Relaxed crystal structures

CaNi5Si3 (Pnma), relaxed in r2SCAN:
{"group": "Pnma", "cell": {"a": 18.581, "b": 3.746, "c": 6.641}, "sites": [["Ca", "4c", 0.142, 0.25, 0.8767], ["Ni", "4c", 0.3, 0.25, 0.6841], ["Ni", "4c", 0.4954, 0.25, 0.3651], ["Ni", "4c", 0.0156, 0.25, 0.6137], ["Ni", "4c", 0.1163, 0.25, 0.3573], ["Ni", "4c", 0.293, 0.25, 0.0627], ["Si", "4c", 0.4141, 0.25, 0.076], ["Si", "4c", 0.2384, 0.25, 0.3738], ["Si", "4c", 0.4266, 0.25, 0.6575]]}

CaNi5Si3 (Pnma), relaxed in PBEsol:
{"group": "Pnma", "cell": {"a": 18.511, "b": 3.722, "c": 6.631}, "sites": [["Ca", "4c", 0.1424, 0.25, 0.8766], ["Ni", "4c", 0.2998, 0.25, 0.6839], ["Ni", "4c", 0.4957, 0.25, 0.3662], ["Ni", "4c", 0.0148, 0.25, 0.6154], ["Ni", "4c", 0.1157, 0.25, 0.3587], ["Ni", "4c", 0.2932, 0.25, 0.063], ["Si", "4c", 0.4142, 0.25, 0.0805], ["Si", "4c", 0.2386, 0.25, 0.3739], ["Si", "4c", 0.4256, 0.25, 0.6552]]}

TbNi6Si4 (P-6m2), relaxed in r2SCAN:
{"group": "P-6m2", "cell": {"a": 6.551, "c": 3.685}, "sites": [["Tb", "1a", 0, 0, 0], ["Ni", "3j", 0.5352, 0.4648, 0], ["Ni", "3k", 0.2049, 0.7951, 0.5], ["Si", "1c", "1/3", "2/3", 0], ["Si", "3k", 0.8026, 0.1974, 0.5]]}
